Relaxed crystal structures

Tl2InNbTe4 (I-42m), relaxed in r2SCAN+rVV10:
{"group": "I-42m", "cell": {"a": 8.287, "c": 8.104}, "sites": [["Tl", "4c", 0, 0.5, 0], ["In", "2a", 0, 0, 0], ["Nb", "2b", 0, 0, 0.5], ["Te", "8i", 0.1761, 0.1761, 0.3014]]}

Tl2AuSbSe4 (I-42m), relaxed in r2SCAN+rVV10:
{"group": "I-42m", "cell": {"a": 7.999, "c": 6.843}, "sites": [["Tl", "4c", 0, 0.5, 0], ["Au", "2a", 0, 0, 0], ["Sb", "2b", 0, 0, 0.5], ["Se", "8i", 0.1736, 0.1736, 0.27]]}

Tl2AgSbSe4 (I-42m), relaxed in r2SCAN+rVV10:
{"group": "I-42m", "cell": {"a": 8.005, "c": 6.891}, "sites": [["Tl", "4c", 0, 0.5, 0], ["Ag", "2a", 0, 0, 0], ["Sb", "2b", 0, 0, 0.5], ["Se", "8i", 0.1744, 0.1744, 0.2752]]}

Tl2BaPbTe4 (I-42m), relaxed in r2SCAN+rVV10:
{"group": "I-42m", "cell": {"a": 8.089, "c": 8.441}, "sites": [["Tl", "4c", 0, 0.5, 0], ["Ba", "2a", 0, 0, 0], ["Pb", "2b", 0, 0, 0.5], ["Te", "8i", 0.2116, 0.2116, 0.3007]]}

Tl2BaHfTe4 (I-42m), relaxed in r2SCAN+rVV10:
{"group": "I-42m", "cell": {"a": 8.287, "c": 8.447}, "sites": [["Tl", "4c", 0, 0.5, 0], ["Ba", "2a", 0, 0, 0], ["Hf", "2b", 0, 0, 0.5], ["Te", "8i", 0.1928, 0.1928, 0.3187]]}

Tl2BaGeTe4 (I-42m), relaxed in r2SCAN+rVV10:
{"group": "I-42m", "cell": {"a": 8.099, "c": 8.354}, "sites": [["Tl", "4c", 0, 0.5, 0], ["Ba", "2a", 0, 0, 0], ["Ge", "2b", 0, 0, 0.5], ["Te", "8i", 0.1881, 0.1881, 0.3183]]}

Tl2AcInTe4 (I-42m), relaxed in r2SCAN+rVV10:
{"group": "I-42m", "cell": {"a": 8.161, "c": 8.013}, "sites": [["Tl", "4c", 0, 0.5, 0], ["Ac", "2a", 0, 0, 0], ["In", "2b", 0, 0, 0.5], ["Te", "8i", 0.1999, 0.1999, 0.2939]]}
